Relaxed structures: CuZn(110) on Zr-ended Zr2SnC(0001) (211 MAX structure)

The metal film is strained to fit the substrate, and the learned potential PET-MAD placed it. DFT then relaxed the substrate's upper half and the film's two nearest planes, with the rest of the film rigid.

The strained film alone (16 Cu and 16 Zn atoms), relaxed in r2SCAN+rVV10:
32
Lattice="-5.0483 2.9146 0 -1.6828 -8.7439 0 0 0 32.0425" pbc="T T F"
Zn -3.493 -4.173 20.288
Zn -6.036 -2.753 20.256
Zn -1.418 -0.55 20.285
Zn -3.921 0.927 20.261
Cu -3.294 -6.749 20.423
Cu -5.832 -5.285 20.42
Cu -1.139 -3.113 20.434
Cu -3.762 -1.621 20.407
Zn -2.029 -7.473 22.408
Zn -4.551 -6.005 22.403
Cu -2.234 -4.923 22.367
Cu -4.769 -3.453 22.376
Zn -2.452 -2.366 22.384
Zn -4.963 -0.915 22.43
Cu -2.668 0.184 22.373
Cu -5.182 1.638 22.368
Cu -3.277 -6.716 24.424
Cu -5.801 -5.259 24.424
Zn -3.487 -4.166 24.424
Cu -1.173 -3.073 24.424
Zn -6.011 -2.708 24.424
Cu -3.697 -1.615 24.424
Zn -1.384 -0.522 24.424
Zn -3.908 0.935 24.424
Zn -2.015 -7.445 26.479
Zn -4.539 -5.987 26.479
Cu -2.225 -4.894 26.479
Cu -4.749 -3.437 26.479
Zn -2.436 -2.344 26.479
Zn -4.96 -0.887 26.479
Cu -2.646 0.206 26.479
Cu -5.17 1.664 26.479

The substrate's slab alone (10 C, 10 Sn and 20 Zr atoms), relaxed in r2SCAN+rVV10:
40
Lattice="-5.0483 2.9146 0 -1.6828 -8.7439 0 0 0 32.0425" pbc="T T F"
Sn -5.049 -6.799 5.5
Sn -1.683 -6.799 5.5
Sn -3.366 -3.885 5.5
Sn -5.049 -0.97 5.5
Sn -1.683 -0.97 5.5
Zr -5.048 -4.858 8.073
Zr -1.683 -4.858 8.073
Zr -3.365 -1.943 8.073
Zr -5.048 0.971 8.073
Zr -1.683 0.971 8.073
C -3.366 -5.829 9.316
C -5.048 -2.914 9.316
C -1.683 -2.914 9.316
C -3.366 0 9.316
C 0 0 9.316
Zr -1.683 -6.801 10.563
Zr -3.366 -3.886 10.563
Zr -5.048 -0.971 10.563
Zr -1.683 -0.971 10.563
Zr -3.366 1.943 10.563
Sn -5.048 -4.858 12.969
Sn -1.683 -4.858 12.969
Sn -3.366 -1.943 12.969
Sn -5.048 0.972 12.969
Sn -1.683 0.972 12.969
Zr -1.684 -6.805 15.391
Zr -3.367 -3.89 15.391
Zr -5.05 -0.976 15.391
Zr -1.684 -0.976 15.391
Zr -3.367 1.939 15.391
C -3.367 -5.834 16.645
C -5.05 -2.919 16.645
C -1.684 -2.919 16.645
C -3.367 -0.004 16.645
C -0.002 -0.004 16.645
Zr -5.05 -4.862 17.868
Zr -1.684 -4.862 17.868
Zr -3.367 -1.947 17.868
Zr -5.05 0.967 17.868
Zr -1.684 0.967 17.868

The strained film alone (16 Cu and 16 Zn atoms), relaxed in r2SCAN+rVV10:
32
Lattice="-5.0483 2.9146 0 -1.6828 -8.7439 0 0 0 32.0425" pbc="T T F"
Zn -1.396 -5.4 20.049
Zn -3.92 -3.943 20.049
Zn -1.816 -0.299 20.049
Zn -4.341 1.158 20.049
Cu -3.71 -6.493 20.194
Cu -6.234 -5.036 20.194
Cu -1.606 -2.85 20.194
Cu -4.13 -1.392 20.194
Cu -2.661 -4.677 22.145
Cu -5.185 -3.22 22.145
Cu -0.557 -1.034 22.145
Cu -3.081 0.423 22.145
Zn -2.45 -7.227 22.177
Zn -4.974 -5.77 22.177
Zn -2.871 -2.127 22.177
Zn -5.395 -0.669 22.177
Cu -3.709 -6.495 24.195
Zn -1.396 -5.402 24.195
Cu -6.233 -5.037 24.195
Zn -3.92 -3.944 24.195
Cu -1.606 -2.851 24.195
Cu -4.13 -1.394 24.195
Zn -1.816 -0.301 24.195
Zn -4.34 1.156 24.195
Zn -2.447 -7.223 26.25
Zn -4.971 -5.766 26.25
Cu -2.658 -4.673 26.25
Cu -5.182 -3.216 26.25
Zn -2.868 -2.123 26.25
Cu -0.554 -1.03 26.25
Zn -5.392 -0.665 26.25
Cu -3.078 0.428 26.25
